Relaxed structures from a DFT study of the etch step *AgF + *F → AgF2(g) (the Ag is an adatom, and takes F from the terrace) on Ag(111) with 3.5 F per nm² on its terrace

They can include metastable forms and reference structures, such as a clean host or a free molecule. Learned potentials proposed many of the starting structures, and made any amorphous part.

A slab (Ag65F5), relaxed in r2SCAN+rVV10 with the first 32 atoms held:
70
Lattice="11.5303 0 0 -5.7651 9.9855 0 0 0 22.5" pbc="T T F"
Ag 0 1.664 6
Ag 2.883 1.664 6
Ag 5.765 1.664 6
Ag 8.648 1.664 6
Ag -1.441 4.161 6
Ag 1.441 4.161 6
Ag 4.324 4.161 6
Ag 7.206 4.161 6
Ag -2.883 6.657 6
Ag 0 6.657 6
Ag 2.883 6.657 6
Ag 5.765 6.657 6
Ag -4.324 9.153 6
Ag -1.441 9.153 6
Ag 1.441 9.153 6
Ag 4.324 9.153 6
Ag 1.441 0.832 8.354
Ag 4.324 0.832 8.354
Ag 7.206 0.832 8.354
Ag 10.089 0.832 8.354
Ag 0 3.329 8.354
Ag 2.883 3.329 8.354
Ag 5.765 3.329 8.354
Ag 8.648 3.329 8.354
Ag -1.441 5.825 8.354
Ag 1.441 5.825 8.354
Ag 4.324 5.825 8.354
Ag 7.206 5.825 8.354
Ag -2.883 8.321 8.354
Ag 0 8.321 8.354
Ag 2.883 8.321 8.354
Ag 5.765 8.321 8.354
Ag -0.006 0.015 10.71
Ag 8.647 0.003 10.705
Ag -1.442 2.5 10.707
Ag 1.439 2.506 10.694
Ag 4.343 2.477 10.669
Ag 7.206 2.512 10.725
Ag 0.005 4.985 10.719
Ag 2.873 4.989 10.683
Ag 5.779 4.989 10.696
Ag 8.641 4.99 10.749
Ag -4.319 7.486 10.702
Ag -1.438 7.481 10.701
Ag 1.43 7.496 10.683
Ag 4.336 7.492 10.676
Ag -2.874 9.978 10.69
Ag 0.009 9.977 10.725
Ag 4.322 4.082 12.928
Ag 2.882 6.626 12.944
Ag 0.037 1.608 13.043
Ag 8.711 1.636 13.015
Ag 2.877 1.654 13.02
Ag -1.512 4.207 13.035
Ag 0.055 6.622 13.03
Ag 5.777 6.716 13.028
Ag -4.312 9.166 13.017
Ag 1.384 9.184 13.038
Ag 4.394 9.177 13.038
Ag 5.705 1.637 13.052
Ag 1.507 4.172 13.131
Ag 7.177 4.216 13.131
Ag -2.929 6.669 13.053
Ag -1.471 9.202 13.056
F 2.875 8.333 14.535
F 7.253 2.382 14.556
F -0.139 3.296 14.559
F -1.38 7.462 14.57
F 5.535 5.262 14.769
Ag 3.216 5.091 15.168

A slab (Ag65F5), relaxed in r2SCAN+rVV10 with the first 32 atoms held:
70
Lattice="11.5303 0 0 -5.7651 9.9855 0 0 0 22.5" pbc="T T F"
Ag 0 1.664 6
Ag 2.883 1.664 6
Ag 5.765 1.664 6
Ag 8.648 1.664 6
Ag -1.441 4.161 6
Ag 1.441 4.161 6
Ag 4.324 4.161 6
Ag 7.206 4.161 6
Ag -2.883 6.657 6
Ag 0 6.657 6
Ag 2.883 6.657 6
Ag 5.765 6.657 6
Ag -4.324 9.153 6
Ag -1.441 9.153 6
Ag 1.441 9.153 6
Ag 4.324 9.153 6
Ag 1.441 0.832 8.354
Ag 4.324 0.832 8.354
Ag 7.206 0.832 8.354
Ag 10.089 0.832 8.354
Ag 0 3.329 8.354
Ag 2.883 3.329 8.354
Ag 5.765 3.329 8.354
Ag 8.648 3.329 8.354
Ag -1.441 5.825 8.354
Ag 1.441 5.825 8.354
Ag 4.324 5.825 8.354
Ag 7.206 5.825 8.354
Ag -2.883 8.321 8.354
Ag 0 8.321 8.354
Ag 2.883 8.321 8.354
Ag 5.765 8.321 8.354
Ag 2.9 0.001 10.7
Ag 8.656 0.004 10.715
Ag -1.433 2.497 10.682
Ag 1.445 2.479 10.708
Ag 4.328 2.473 10.651
Ag 7.212 2.496 10.727
Ag -2.887 5.002 10.709
Ag 0.009 4.997 10.692
Ag 2.885 4.995 10.656
Ag 5.775 4.995 10.671
Ag -4.317 7.475 10.715
Ag -1.435 7.499 10.727
Ag 1.438 7.491 10.695
Ag 4.332 7.505 10.716
Ag 0.005 9.97 10.714
Ag 5.741 9.982 10.708
Ag 4.331 4.085 12.885
Ag 0.06 1.723 13.029
Ag 5.828 1.704 13.015
Ag 8.605 1.733 13.041
Ag -1.442 4.173 12.998
Ag 0.067 6.601 13.05
Ag 2.888 6.573 12.966
Ag 5.789 6.68 13.048
Ag -4.323 9.164 12.984
Ag 1.395 9.194 13.016
Ag 2.827 1.7 13.066
Ag 1.433 4.156 13.075
Ag 7.212 4.187 13.08
Ag -2.923 6.629 13.067
Ag -1.462 9.134 13.054
Ag 4.382 9.118 13.095
F 10.1 0.972 14.539
F 2.738 8.221 14.531
F 4.37 0.934 14.551
F -1.395 7.365 14.588
F 5.492 5.118 14.743
Ag 3.125 4.924 15.141

A slab (Ag65F5), relaxed in r2SCAN+rVV10 with the first 32 atoms held:
70
Lattice="11.5303 0 0 -5.7651 9.9855 0 0 0 22.5" pbc="T T F"
Ag 0 1.664 6
Ag 2.883 1.664 6
Ag 5.765 1.664 6
Ag 8.648 1.664 6
Ag -1.441 4.161 6
Ag 1.441 4.161 6
Ag 4.324 4.161 6
Ag 7.206 4.161 6
Ag -2.883 6.657 6
Ag 0 6.657 6
Ag 2.883 6.657 6
Ag 5.765 6.657 6
Ag -4.324 9.153 6
Ag -1.441 9.153 6
Ag 1.441 9.153 6
Ag 4.324 9.153 6
Ag 1.441 0.832 8.354
Ag 4.324 0.832 8.354
Ag 7.206 0.832 8.354
Ag 10.089 0.832 8.354
Ag 0 3.329 8.354
Ag 2.883 3.329 8.354
Ag 5.765 3.329 8.354
Ag 8.648 3.329 8.354
Ag -1.441 5.825 8.354
Ag 1.441 5.825 8.354
Ag 4.324 5.825 8.354
Ag 7.206 5.825 8.354
Ag -2.883 8.321 8.354
Ag 0 8.321 8.354
Ag 2.883 8.321 8.354
Ag 5.765 8.321 8.354
Ag 0.005 0 10.712
Ag 2.883 0 10.705
Ag 8.646 0.003 10.702
Ag -1.434 2.483 10.706
Ag 1.444 2.493 10.688
Ag 4.323 2.471 10.687
Ag 7.205 2.508 10.706
Ag 0.003 4.997 10.693
Ag 2.889 4.997 10.664
Ag 5.784 4.985 10.691
Ag 8.63 4.995 10.722
Ag -4.317 7.498 10.731
Ag -1.437 7.482 10.701
Ag 1.43 7.495 10.691
Ag 4.336 7.488 10.689
Ag 0.008 9.981 10.716
Ag 4.331 4.105 12.929
Ag 5.728 1.641 13.037
Ag 8.699 1.645 13.029
Ag -0.039 1.729 13.048
Ag -1.434 4.162 13.012
Ag 2.874 6.612 12.958
Ag 5.774 6.681 13.038
Ag -4.307 9.082 13.042
Ag -1.451 9.199 13.023
Ag 1.387 9.181 13.032
Ag 4.39 9.184 13.012
Ag 2.922 1.711 13.061
Ag 1.43 4.158 13.053
Ag 7.213 4.205 13.108
Ag -2.896 6.616 13.056
Ag 0.049 6.602 13.062
F 1.423 0.801 14.542
F 2.891 8.343 14.517
F 7.232 2.416 14.57
F -1.407 7.52 14.571
F 5.349 5.277 14.782
Ag 3.031 4.983 15.145

A slab (Ag64F3), relaxed in r2SCAN+rVV10 with the first 32 atoms held:
67
Lattice="11.5303 0 0 -5.7651 9.9855 0 0 0 22.5" pbc="T T F"
Ag 0 1.664 6
Ag 2.883 1.664 6
Ag 5.765 1.664 6
Ag 8.648 1.664 6
Ag -1.441 4.161 6
Ag 1.441 4.161 6
Ag 4.324 4.161 6
Ag 7.206 4.161 6
Ag -2.883 6.657 6
Ag 0 6.657 6
Ag 2.883 6.657 6
Ag 5.765 6.657 6
Ag -4.324 9.153 6
Ag -1.441 9.153 6
Ag 1.441 9.153 6
Ag 4.324 9.153 6
Ag 1.441 0.832 8.354
Ag 4.324 0.832 8.354
Ag 7.206 0.832 8.354
Ag 10.089 0.832 8.354
Ag 0 3.329 8.354
Ag 2.883 3.329 8.354
Ag 5.765 3.329 8.354
Ag 8.648 3.329 8.354
Ag -1.441 5.825 8.354
Ag 1.441 5.825 8.354
Ag 4.324 5.825 8.354
Ag 7.206 5.825 8.354
Ag -2.883 8.321 8.354
Ag 0 8.321 8.354
Ag 2.883 8.321 8.354
Ag 5.765 8.321 8.354
Ag 0.01 0.002 10.7
Ag 5.76 0.006 10.712
Ag 8.645 0.012 10.69
Ag 1.442 2.49 10.691
Ag 4.324 2.488 10.717
Ag 7.21 2.498 10.696
Ag 10.092 2.484 10.708
Ag -0.004 5.005 10.691
Ag 2.887 4.991 10.675
Ag 5.773 4.98 10.688
Ag 8.638 4.996 10.703
Ag -4.314 7.503 10.711
Ag -1.441 7.488 10.706
Ag 1.429 7.485 10.695
Ag 4.323 7.487 10.669
Ag -2.884 9.983 10.718
Ag 5.742 1.649 13.049
Ag -0.048 1.707 13.047
Ag 2.936 1.728 13.046
Ag -1.43 4.163 13.002
Ag 1.45 4.175 13.007
Ag 4.309 4.192 13.022
Ag 7.189 4.212 13.043
Ag -2.926 6.616 13.048
Ag 5.733 6.647 13.017
Ag 2.894 6.655 13.032
Ag -4.349 9.066 13.042
Ag 1.465 9.134 13.011
Ag 4.311 9.125 13.008
Ag -1.431 9.204 13.031
Ag 8.691 1.618 13.052
Ag 0.063 6.622 13.065
F 1.454 0.798 14.524
F 7.232 2.51 14.581
F -1.445 7.512 14.563

A slab (Ag64F3), relaxed in r2SCAN+rVV10 with the first 32 atoms held:
67
Lattice="11.5303 0 0 -5.7651 9.9855 0 0 0 22.5" pbc="T T F"
Ag 0 1.664 6
Ag 2.883 1.664 6
Ag 5.765 1.664 6
Ag 8.648 1.664 6
Ag -1.441 4.161 6
Ag 1.441 4.161 6
Ag 4.324 4.161 6
Ag 7.206 4.161 6
Ag -2.883 6.657 6
Ag 0 6.657 6
Ag 2.883 6.657 6
Ag 5.765 6.657 6
Ag -4.324 9.153 6
Ag -1.441 9.153 6
Ag 1.441 9.153 6
Ag 4.324 9.153 6
Ag 1.441 0.832 8.354
Ag 4.324 0.832 8.354
Ag 7.206 0.832 8.354
Ag 10.089 0.832 8.354
Ag 0 3.329 8.354
Ag 2.883 3.329 8.354
Ag 5.765 3.329 8.354
Ag 8.648 3.329 8.354
Ag -1.441 5.825 8.354
Ag 1.441 5.825 8.354
Ag 4.324 5.825 8.354
Ag 7.206 5.825 8.354
Ag -2.883 8.321 8.354
Ag 0 8.321 8.354
Ag 2.883 8.321 8.354
Ag 5.765 8.321 8.354
Ag 0 0.001 10.733
Ag -1.439 2.497 10.691
Ag 1.435 2.498 10.691
Ag 4.325 2.495 10.67
Ag 7.204 2.496 10.671
Ag -2.87 5.001 10.72
Ag 0 4.977 10.701
Ag 2.871 5.001 10.718
Ag 5.765 4.992 10.67
Ag -4.319 7.494 10.69
Ag -1.452 7.495 10.7
Ag 1.451 7.495 10.7
Ag 4.321 7.494 10.691
Ag -2.885 9.98 10.691
Ag -0.001 9.969 10.72
Ag 2.883 9.978 10.691
Ag 0 1.62 13.042
Ag 2.907 1.677 12.991
Ag 5.764 1.691 13.031
Ag 8.622 1.674 12.992
Ag 4.352 4.144 13.027
Ag 7.182 4.142 13.03
Ag 2.901 6.588 13.05
Ag 5.768 6.626 12.987
Ag -0.001 6.655 12.977
Ag -4.362 9.173 13.039
Ag 4.366 9.176 13.04
Ag -1.506 4.173 13.053
Ag 1.509 4.179 13.051
Ag -2.898 6.586 13.052
Ag -1.393 9.197 13.051
Ag 1.389 9.198 13.053
F 2.868 8.314 14.55
F 0.008 3.344 14.558
F -2.876 8.311 14.556

A slab (Ag64F3), relaxed in r2SCAN+rVV10 with the first 32 atoms held:
67
Lattice="11.5303 0 0 -5.7651 9.9855 0 0 0 22.5" pbc="T T F"
Ag 0 1.664 6
Ag 2.883 1.664 6
Ag 5.765 1.664 6
Ag 8.648 1.664 6
Ag -1.441 4.161 6
Ag 1.441 4.161 6
Ag 4.324 4.161 6
Ag 7.206 4.161 6
Ag -2.883 6.657 6
Ag 0 6.657 6
Ag 2.883 6.657 6
Ag 5.765 6.657 6
Ag -4.324 9.153 6
Ag -1.441 9.153 6
Ag 1.441 9.153 6
Ag 4.324 9.153 6
Ag 1.441 0.832 8.354
Ag 4.324 0.832 8.354
Ag 7.206 0.832 8.354
Ag 10.089 0.832 8.354
Ag 0 3.329 8.354
Ag 2.883 3.329 8.354
Ag 5.765 3.329 8.354
Ag 8.648 3.329 8.354
Ag -1.441 5.825 8.354
Ag 1.441 5.825 8.354
Ag 4.324 5.825 8.354
Ag 7.206 5.825 8.354
Ag -2.883 8.321 8.354
Ag 0 8.321 8.354
Ag 2.883 8.321 8.354
Ag 5.765 8.321 8.354
Ag -0.001 0.021 10.692
Ag 5.764 0.001 10.724
Ag -1.433 2.503 10.692
Ag 1.43 2.502 10.691
Ag 4.33 2.5 10.698
Ag 7.199 2.5 10.7
Ag 0.001 5.001 10.707
Ag 2.883 4.975 10.712
Ag 5.765 4.989 10.695
Ag 8.647 4.975 10.716
Ag -1.435 7.491 10.693
Ag 1.435 7.489 10.693
Ag 4.327 7.49 10.67
Ag 7.204 7.488 10.67
Ag -2.87 9.973 10.697
Ag 2.87 9.972 10.697
Ag 5.764 1.595 13.026
Ag 2.868 1.656 12.991
Ag 8.661 1.655 12.991
Ag -1.5 4.189 13.044
Ag 1.505 4.191 13.042
Ag 4.284 4.202 13.047
Ag 0.001 6.602 13.016
Ag -2.909 6.673 13.006
Ag 2.911 6.674 13.004
Ag 5.765 6.68 13.011
Ag -4.34 9.136 13.027
Ag 4.339 9.137 13.027
Ag 0 1.579 13.05
Ag 7.249 4.2 13.05
Ag -1.532 9.177 13.056
Ag 1.531 9.176 13.054
F 0.005 3.319 14.536
F 5.76 3.294 14.547
F -0.003 8.31 14.524

A molecule (AgF2, net moment 1 μB), relaxed in r2SCAN+rVV10:
3
AgF2
Ag 0 0.001 0
F 1.594 0.065 -1.044
F -1.594 -0.065 1.044

A slab (Ag65F5), relaxed in r2SCAN+rVV10 with the first 32 atoms held:
70
Lattice="11.5303 0 0 -5.7651 9.9855 0 0 0 22.5" pbc="T T F"
Ag 0 1.664 6
Ag 2.883 1.664 6
Ag 5.765 1.664 6
Ag 8.648 1.664 6
Ag -1.441 4.161 6
Ag 1.441 4.161 6
Ag 4.324 4.161 6
Ag 7.206 4.161 6
Ag -2.883 6.657 6
Ag 0 6.657 6
Ag 2.883 6.657 6
Ag 5.765 6.657 6
Ag -4.324 9.153 6
Ag -1.441 9.153 6
Ag 1.441 9.153 6
Ag 4.324 9.153 6
Ag 1.441 0.832 8.354
Ag 4.324 0.832 8.354
Ag 7.206 0.832 8.354
Ag 10.089 0.832 8.354
Ag 0 3.329 8.354
Ag 2.883 3.329 8.354
Ag 5.765 3.329 8.354
Ag 8.648 3.329 8.354
Ag -1.441 5.825 8.354
Ag 1.441 5.825 8.354
Ag 4.324 5.825 8.354
Ag 7.206 5.825 8.354
Ag -2.883 8.321 8.354
Ag 0 8.321 8.354
Ag 2.883 8.321 8.354
Ag 5.765 8.321 8.354
Ag 1.443 2.463 10.648
Ag -0.002 0.009 10.692
Ag 2.888 0.006 10.692
Ag 5.778 0.005 10.687
Ag 8.638 0.005 10.686
Ag -1.439 2.502 10.748
Ag 4.326 2.502 10.749
Ag 7.208 2.497 10.712
Ag -2.88 4.991 10.721
Ag -0.016 4.999 10.66
Ag 2.902 5.001 10.659
Ag 5.766 4.991 10.719
Ag -1.451 7.478 10.703
Ag 1.443 7.499 10.712
Ag 4.338 7.478 10.702
Ag 7.207 7.471 10.698
Ag 1.443 4.136 12.819
Ag 7.211 4.075 13.021
Ag 0.013 6.682 13.033
Ag 2.874 6.682 13.029
Ag -4.322 9.147 13.006
Ag 1.443 9.091 13.046
Ag -1.448 9.156 13.003
Ag 4.332 9.157 13.001
Ag -0.009 1.611 13.078
Ag 2.897 1.609 13.077
Ag 5.698 1.673 13.058
Ag 8.72 1.671 13.054
Ag -1.44 4.146 13.073
Ag 4.329 4.147 13.069
Ag -2.817 6.71 13.058
Ag 5.703 6.713 13.06
F 7.209 5.787 14.498
F 7.208 0.829 14.552
F 1.454 2.664 14.605
F -0.651 5.334 14.936
F 3.575 5.338 14.938
Ag 1.463 5.282 15.274

A slab (Ag65F5), relaxed in r2SCAN+rVV10 with the first 32 atoms held:
70
Lattice="11.5303 0 0 -5.7651 9.9855 0 0 0 22.5" pbc="T T F"
Ag 0 1.664 6
Ag 2.883 1.664 6
Ag 5.765 1.664 6
Ag 8.648 1.664 6
Ag -1.441 4.161 6
Ag 1.441 4.161 6
Ag 4.324 4.161 6
Ag 7.206 4.161 6
Ag -2.883 6.657 6
Ag 0 6.657 6
Ag 2.883 6.657 6
Ag 5.765 6.657 6
Ag -4.324 9.153 6
Ag -1.441 9.153 6
Ag 1.441 9.153 6
Ag 4.324 9.153 6
Ag 1.441 0.832 8.354
Ag 4.324 0.832 8.354
Ag 7.206 0.832 8.354
Ag 10.089 0.832 8.354
Ag 0 3.329 8.354
Ag 2.883 3.329 8.354
Ag 5.765 3.329 8.354
Ag 8.648 3.329 8.354
Ag -1.441 5.825 8.354
Ag 1.441 5.825 8.354
Ag 4.324 5.825 8.354
Ag 7.206 5.825 8.354
Ag -2.883 8.321 8.354
Ag 0 8.321 8.354
Ag 2.883 8.321 8.354
Ag 5.765 8.321 8.354
Ag 0.009 0.001 10.689
Ag 5.768 0 10.719
Ag -1.428 2.491 10.704
Ag 1.445 2.489 10.704
Ag 4.318 2.494 10.717
Ag 7.204 2.503 10.693
Ag 0 4.979 10.66
Ag 2.893 4.989 10.72
Ag 5.768 4.983 10.701
Ag 8.637 4.988 10.713
Ag -4.313 7.494 10.723
Ag -1.467 7.496 10.659
Ag 1.467 7.497 10.661
Ag 4.321 7.478 10.7
Ag -2.878 9.984 10.719
Ag 2.873 9.978 10.695
Ag 0.003 6.646 12.828
Ag 5.79 1.588 13.031
Ag 8.653 1.646 13.01
Ag 2.943 1.695 13.025
Ag -1.436 4.117 13.035
Ag 1.419 4.126 13.014
Ag 7.262 4.18 13.043
Ag 5.758 6.658 13.016
Ag 4.327 9.146 13.012
Ag -1.488 9.161 13.036
Ag -0.069 1.673 13.057
Ag 4.273 4.209 13.051
Ag -2.903 6.663 13.073
Ag 2.914 6.691 13.071
Ag -4.344 9.078 13.061
Ag 1.512 9.172 13.064
F 1.472 0.853 14.54
F 5.76 3.311 14.529
F -0.006 8.185 14.551
F 2.128 5.443 14.929
F -2.083 5.471 14.952
Ag 0.024 5.497 15.28

A slab (Ag65F5), relaxed in r2SCAN+rVV10 with the first 32 atoms held:
70
Lattice="11.5303 0 0 -5.7651 9.9855 0 0 0 22.5" pbc="T T F"
Ag 0 1.664 6
Ag 2.883 1.664 6
Ag 5.765 1.664 6
Ag 8.648 1.664 6
Ag -1.441 4.161 6
Ag 1.441 4.161 6
Ag 4.324 4.161 6
Ag 7.206 4.161 6
Ag -2.883 6.657 6
Ag 0 6.657 6
Ag 2.883 6.657 6
Ag 5.765 6.657 6
Ag -4.324 9.153 6
Ag -1.441 9.153 6
Ag 1.441 9.153 6
Ag 4.324 9.153 6
Ag 1.441 0.832 8.354
Ag 4.324 0.832 8.354
Ag 7.206 0.832 8.354
Ag 10.089 0.832 8.354
Ag 0 3.329 8.354
Ag 2.883 3.329 8.354
Ag 5.765 3.329 8.354
Ag 8.648 3.329 8.354
Ag -1.441 5.825 8.354
Ag 1.441 5.825 8.354
Ag 4.324 5.825 8.354
Ag 7.206 5.825 8.354
Ag -2.883 8.321 8.354
Ag 0 8.321 8.354
Ag 2.883 8.321 8.354
Ag 5.765 8.321 8.354
Ag 1.45 2.502 10.676
Ag 4.34 2.483 10.694
Ag 7.205 2.485 10.695
Ag 10.068 2.49 10.701
Ag -2.877 4.997 10.706
Ag 0.004 4.972 10.657
Ag 2.877 4.995 10.696
Ag 5.765 5.006 10.707
Ag -1.471 7.503 10.664
Ag 1.475 7.518 10.675
Ag 4.328 7.481 10.724
Ag 7.205 7.484 10.734
Ag -2.886 9.973 10.721
Ag 0.006 9.977 10.717
Ag 2.881 9.978 10.731
Ag 5.766 9.98 10.684
Ag 0.003 6.632 12.814
Ag 0.022 1.668 13.005
Ag 2.87 1.677 13.023
Ag 5.684 1.703 13.048
Ag 8.728 1.709 13.046
Ag -1.419 4.125 13.035
Ag 1.44 4.109 13.045
Ag 4.317 4.143 13.024
Ag 7.204 4.141 13.011
Ag 4.291 9.185 13.021
Ag 2.906 6.644 13.052
Ag 5.767 6.552 13.065
Ag -2.901 6.659 13.064
Ag 1.472 9.104 13.086
Ag -4.28 9.2 13.054
Ag -1.492 9.189 13.054
F 7.207 0.941 14.526
F 5.75 8.297 14.533
F -0.146 8.098 14.568
F -2.139 5.451 14.926
F 2.091 5.492 14.935
Ag -0.024 5.535 15.288
